Relaxed point defects in Mg2SbBiK2 (P4mm)

Each is one defect in a periodic cell, named by the atoms that it adds and removes. Nearby atoms may have rearranged, and its site needn't be the most stable one. Unless it was free, the lattice is the bulk crystal's, which may come from another functional.

Bi in place of one Mg atom (Bi17K32Mg31Sb16, charge +1), relaxed in r2SCAN:
96
Lattice="9.7226 9.7226 -8.3154 9.7226 -9.7226 -8.3154 -9.7226 9.7226 -8.3154" pbc="T T T"
Sb 9.57 9.723 -23.265
K 7.244 7.256 -22.054
K 7.242 12.188 -22.053
K 12.153 7.265 -22.043
K 4.911 4.904 -19.606
K 9.729 4.865 -19.586
K 4.864 9.722 -19.589
K 9.72 9.723 -19.56
Bi 7.31 2.44 -18.362
Bi 12.154 2.434 -18.353
Bi 16.996 2.441 -18.362
Bi 2.431 2.564 -18.385
Bi 2.431 7.286 -18.354
Bi 2.431 12.158 -18.354
Bi 2.431 16.881 -18.385
Bi 7.298 7.299 -18.344
Bi 2.431 -0.001 -16.621
Mg 9.74 2.436 -16.622
Mg 14.567 2.436 -16.622
Mg 4.939 2.491 -16.621
Mg 2.43 4.927 -16.565
Mg 7.31 4.879 -16.626
Mg 12.153 4.861 -16.632
Mg 4.869 7.302 -16.629
Mg 9.726 7.294 -16.627
Mg 2.431 9.722 -16.624
Mg 7.292 9.722 -16.621
Mg 4.869 12.141 -16.629
Mg 2.431 14.518 -16.565
Sb 9.734 -0.001 -14.987
Sb 14.572 0 -14.987
Sb -0.011 4.873 -14.976
Sb 4.87 4.872 -14.976
Sb 9.728 4.865 -14.994
Sb 14.576 4.866 -14.994
Sb 0 9.722 -14.991
Sb 4.86 9.721 -14.992
Sb -0.009 14.572 -14.976
Sb 4.871 14.571 -14.976
Sb 5.014 -0.001 -14.948
K 12.153 -2.433 -13.752
K 12.152 2.431 -13.751
K -2.432 7.295 -13.757
K 7.292 7.294 -13.758
K -2.432 12.149 -13.758
K 7.293 12.148 -13.757
K 7.341 -2.468 -13.738
K 2.43 2.457 -13.727
K 7.34 2.465 -13.738
K 2.429 7.31 -13.738
K 2.43 12.131 -13.737
K 4.857 -4.858 -11.27
K 9.674 -4.818 -11.29
K 9.723 0 -11.274
K -4.81 4.818 -11.29
K 9.675 4.818 -11.29
K 0.007 4.858 -11.271
K 4.858 4.859 -11.27
K -4.825 9.722 -11.307
K 0.02 9.722 -11.286
K 4.844 9.723 -11.286
K 9.689 9.723 -11.307
K 4.868 0.001 -11.244
Bi 2.431 -2.43 -10.026
Bi 7.287 -2.422 -10.028
Bi -2.424 2.422 -10.028
Bi 2.432 2.43 -10.027
Bi 7.287 2.423 -10.028
Bi -2.412 7.282 -10.047
Bi 2.432 7.289 -10.037
Bi 7.274 7.282 -10.047
Mg -2.354 9.722 -8.357
Mg 7.215 9.723 -8.358
Mg 9.645 -7.232 -8.305
Mg 7.272 -4.843 -8.311
Mg 4.858 -2.428 -8.312
Mg 9.715 -2.42 -8.314
Mg 2.431 0 -8.314
Mg 7.292 0 -8.306
Mg 0.004 2.427 -8.312
Mg 4.859 2.428 -8.312
Mg 9.716 2.419 -8.313
Mg -2.411 4.842 -8.311
Mg 7.273 4.843 -8.311
Mg 2.431 4.861 -8.317
Mg -4.784 7.23 -8.305
Mg 9.646 7.231 -8.305
Mg 0.018 7.285 -8.307
Mg 4.845 7.286 -8.307
Mg 2.431 9.722 -8.315
Sb 0.001 -0.001 -6.684
Sb 4.86 -0.001 -6.684
Sb 0.007 4.855 -6.679
Sb 4.855 4.856 -6.679
K 2.43 -2.431 -5.473
K 2.43 2.428 -5.472

Mg in place of one K atom (Bi16K31Mg33Sb16, charge +1), relaxed in r2SCAN:
96
Lattice="9.7226 9.7226 -8.3154 9.7226 -9.7226 -8.3154 -9.7226 9.7226 -8.3154" pbc="T T T"
K 7.367 7.368 -22.066
K 4.883 4.883 -19.624
K 9.726 4.871 -19.637
K 4.872 9.725 -19.637
Bi 2.441 2.44 -18.384
Bi 7.295 2.452 -18.377
Bi 12.153 2.45 -18.376
Bi 2.453 7.294 -18.376
Bi 7.401 7.4 -18.374
Bi 2.451 12.153 -18.376
Mg 4.857 2.433 -16.659
Mg 9.724 2.421 -16.661
Mg 14.59 2.432 -16.658
Mg 2.433 4.856 -16.659
Mg 2.421 9.723 -16.661
Mg 2.432 14.591 -16.658
Mg 7.319 4.858 -16.638
Mg 12.129 4.856 -16.636
Mg 4.858 7.319 -16.638
Mg 4.857 12.128 -16.637
Mg 9.725 7.202 -16.532
Mg 7.202 9.724 -16.531
Sb 0 0 -15.067
Sb 4.857 0 -15.032
Sb 9.722 0 -15.031
Sb 14.588 -0.001 -15.032
Sb 9.723 4.828 -14.965
Sb 0.001 4.855 -15.031
Sb 4.877 4.877 -15.045
Sb 0.001 9.722 -15.031
Sb 4.828 9.723 -14.964
Sb 0 14.589 -15.031
K 7.281 -2.413 -13.781
K 12.164 -2.414 -13.783
K -2.355 2.354 -13.75
K 2.355 2.354 -13.75
K 7.281 2.413 -13.782
K 12.164 2.412 -13.782
K -2.412 7.28 -13.782
K 2.413 7.281 -13.782
K -2.413 12.164 -13.782
K 2.412 12.164 -13.782
K 2.354 -2.354 -13.749
K 7.258 7.258 -13.724
K 9.725 -4.851 -11.279
K 4.844 -4.841 -11.307
K 4.855 0 -11.322
K 9.724 0.001 -11.31
K -4.84 4.843 -11.307
K 4.843 4.842 -11.309
K 0.001 4.853 -11.323
K 9.724 4.853 -11.279
K -4.85 9.724 -11.28
K 0.001 9.724 -11.31
K 4.853 9.723 -11.279
Bi 7.284 -7.282 -10.068
Bi 7.275 -2.429 -10.06
Bi 2.329 -2.326 -10.056
Mg 0.002 0.001 -10.082
Bi -2.326 2.327 -10.057
Bi 2.325 2.324 -10.058
Bi 7.274 2.429 -10.061
Bi -7.282 7.284 -10.068
Bi -2.429 7.274 -10.061
Bi 2.429 7.272 -10.061
Bi 7.284 7.283 -10.068
Mg 9.724 -7.295 -8.361
Mg 9.723 7.295 -8.361
Mg -7.294 9.723 -8.361
Mg 7.295 9.723 -8.361
Mg 7.292 -4.867 -8.342
Mg 4.868 -2.406 -8.321
Mg 9.724 -2.434 -8.338
Mg 7.304 0 -8.345
Mg 4.866 2.404 -8.322
Mg 9.723 2.434 -8.338
Mg -2.405 4.867 -8.322
Mg 2.404 4.866 -8.323
Mg 7.291 4.867 -8.343
Mg -4.866 7.291 -8.343
Mg 0 7.302 -8.346
Mg 4.867 7.29 -8.344
Mg -2.433 9.723 -8.339
Mg 2.434 9.722 -8.339
Mg 2.522 -0.001 -8.216
Mg -0.001 2.522 -8.216
Sb 4.847 -4.847 -6.726
Sb 0 0 -6.718
Sb -4.846 4.846 -6.728
Sb 4.845 4.845 -6.729
Sb 4.895 -0.001 -6.649
Sb 0 4.894 -6.65
K 2.465 -2.465 -5.407
K -2.465 2.465 -5.408
K 2.464 2.464 -5.408
K 0.002 0.001 -2.964

One K vacancy (Bi16K31Mg32Sb16, charge -1), relaxed in r2SCAN:
95
Lattice="9.7226 9.7226 -8.3154 9.7226 -9.7226 -8.3154 -9.7226 9.7226 -8.3154" pbc="T T T"
Sb 9.694 9.694 -23.325
K 7.3 7.3 -22.07
K 9.722 4.868 -19.588
K 4.868 9.721 -19.588
K 4.855 4.854 -19.548
Bi 12.154 2.431 -18.353
Bi 7.316 7.316 -18.377
Bi 2.431 12.154 -18.353
Bi 2.431 2.431 -18.344
Bi 7.279 2.431 -18.333
Bi 2.431 7.278 -18.333
Mg 2.43 0.048 -16.552
Mg 0.047 2.431 -16.553
Mg 4.814 2.431 -16.553
Mg 9.714 2.43 -16.634
Mg 14.593 2.431 -16.634
Mg 2.431 4.814 -16.553
Mg 7.287 4.878 -16.638
Mg 12.153 4.867 -16.632
Mg 4.878 7.287 -16.638
Mg 9.724 7.305 -16.635
Mg 2.43 9.713 -16.634
Mg 7.305 9.724 -16.635
Mg 4.867 12.153 -16.632
Mg 2.431 14.593 -16.634
Sb 4.889 -0.029 -15.01
Sb 9.725 -0.003 -15.001
Sb 14.581 -0.003 -15.001
Sb -0.029 4.889 -15.01
Sb 4.889 4.889 -15.01
Sb 9.725 4.863 -15.001
Sb -0.003 9.725 -15.001
Sb 4.863 9.725 -15.001
Sb 9.711 9.712 -14.961
Sb -0.002 14.581 -15.001
K 2.43 -2.411 -13.766
K 7.282 -2.423 -13.754
K -2.412 2.43 -13.766
K 7.271 2.43 -13.766
K 12.152 2.43 -13.766
K -2.423 7.282 -13.754
K 2.43 7.271 -13.766
K 7.282 7.282 -13.755
K 2.43 12.152 -13.766
K 12.152 -2.428 -13.746
K 12.152 7.287 -13.746
K -2.428 12.152 -13.746
K 7.287 12.152 -13.746
K 0.095 0.095 -11.353
K 4.769 0.094 -11.352
K 0.095 4.768 -11.353
K 4.769 4.768 -11.352
K 4.864 -4.855 -11.273
K 9.718 -0.001 -11.273
K -4.854 4.864 -11.272
K 9.718 4.865 -11.273
K -0.001 9.718 -11.273
K 4.865 9.718 -11.273
K 9.731 -4.868 -11.233
K -4.868 9.731 -11.233
Bi 7.269 -2.407 -10.062
Bi -2.406 7.269 -10.062
Bi 7.269 7.268 -10.062
Bi 7.306 -7.291 -10.018
Bi 2.431 -2.418 -10.033
Bi -2.418 2.431 -10.033
Bi 2.431 2.431 -9.957
Bi 7.28 2.431 -10.033
Bi -7.291 7.306 -10.017
Bi 2.431 7.28 -10.033
Mg 7.297 -4.845 -8.323
Mg 4.86 -2.418 -8.319
Mg 9.706 -2.436 -8.323
Mg 2.43 0.007 -8.279
Mg 7.279 0.001 -8.319
Mg 0.007 2.431 -8.28
Mg 4.854 2.431 -8.279
Mg 9.717 2.431 -8.316
Mg -2.418 4.86 -8.319
Mg 2.43 4.854 -8.28
Mg 7.279 4.861 -8.319
Mg -4.845 7.297 -8.323
Mg 0.001 7.279 -8.319
Mg 4.861 7.279 -8.32
Mg 9.706 7.297 -8.323
Mg -2.436 9.706 -8.323
Mg 2.431 9.717 -8.316
Mg 7.297 9.706 -8.323
Sb 4.858 -4.859 -6.686
Sb -4.859 4.858 -6.686
Sb 4.871 -0.012 -6.646
Sb -0.011 4.871 -6.646
Sb 4.871 4.872 -6.646
K 2.43 2.43 -5.442
K 0.009 0.008 -2.918

One Mg vacancy (Bi16K32Mg31Sb16, charge -2), relaxed in r2SCAN:
95
Lattice="9.7226 9.7226 -8.3154 9.7226 -9.7226 -8.3154 -9.7226 9.7226 -8.3154" pbc="T T T"
Sb 9.573 9.722 -23.241
K 7.292 7.293 -22.074
K 7.292 12.151 -22.074
K 4.856 4.848 -19.576
K 9.729 4.869 -19.606
K 4.874 9.724 -19.59
K 9.702 9.724 -19.601
Bi 12.154 2.432 -18.364
Bi 2.432 2.509 -18.377
Bi 2.431 16.938 -18.377
Bi 7.295 2.422 -18.345
Bi 17.013 2.422 -18.345
Bi 2.431 7.332 -18.349
Bi 7.288 7.29 -18.341
Bi 2.431 12.114 -18.349
Mg 2.431 4.845 -16.691
Mg 2.43 14.601 -16.691
Mg 7.308 0.001 -16.566
Mg 12.153 0 -16.626
Mg 16.998 0 -16.566
Mg 0.08 2.329 -16.623
Mg 4.782 2.328 -16.623
Mg 9.719 2.423 -16.638
Mg 14.588 2.423 -16.638
Mg 7.27 4.835 -16.629
Mg 12.153 4.863 -16.636
Mg 0.01 7.283 -16.62
Mg 4.852 7.283 -16.619
Mg 9.722 7.291 -16.629
Mg 2.431 9.723 -16.634
Mg 7.29 9.723 -16.622
Mg 0.01 12.162 -16.62
Mg 4.851 12.163 -16.62
Mg 0.08 17.117 -16.624
Sb 9.775 0 -14.99
Sb 14.531 0 -14.99
Sb 0.005 4.858 -15.004
Sb 4.856 4.858 -15.004
Sb 9.724 4.859 -15.002
Sb 14.583 4.859 -15.001
Sb -0.001 9.722 -14.983
Sb 4.861 9.723 -14.983
Sb 0.005 14.587 -15.005
Sb 4.855 14.587 -15.004
Sb 5.01 0 -14.925
K 2.43 -2.252 -13.922
K 2.43 2.251 -13.922
K 7.29 -2.43 -13.758
K 12.152 -2.444 -13.751
K 7.29 2.428 -13.757
K 12.153 2.442 -13.751
K 2.43 7.26 -13.773
K 2.43 12.183 -13.773
K -2.431 7.291 -13.748
K 7.291 7.292 -13.748
K 12.153 7.278 -13.735
K -2.431 12.153 -13.748
K 7.29 12.153 -13.748
K 4.858 -4.854 -11.29
K 9.732 -4.875 -11.261
K 4.884 0.001 -11.286
K 9.713 0.001 -11.274
K -4.868 4.877 -11.261
K 0.006 4.856 -11.29
K 4.858 4.856 -11.29
K 9.731 4.877 -11.262
K -0.014 9.724 -11.267
K 4.878 9.724 -11.266
K -4.995 9.724 -11.127
Bi 2.431 -2.426 -10.049
Bi 7.297 -2.433 -10.025
Bi -2.435 2.434 -10.025
Bi 2.431 2.427 -10.05
Bi 7.297 2.434 -10.025
Bi -2.428 7.302 -10.029
Bi 2.431 7.291 -10.049
Bi 7.29 7.302 -10.029
Mg 7.314 -4.888 -8.314
Mg 4.863 -2.432 -8.314
Mg 2.43 0 -8.314
Mg 7.294 0 -8.307
Mg -0.001 2.432 -8.314
Mg 4.862 2.432 -8.314
Mg -2.453 4.888 -8.314
Mg 2.43 4.86 -8.321
Mg 7.314 4.888 -8.314
Mg -0.004 7.3 -8.323
Mg 4.865 7.3 -8.323
Mg -4.941 7.394 -8.308
Sb 0.001 0 -6.669
Sb 4.859 0 -6.67
Sb 0.001 4.863 -6.686
Sb 4.859 4.863 -6.686
K 2.43 2.444 -5.419
K 0.136 0.001 -2.811
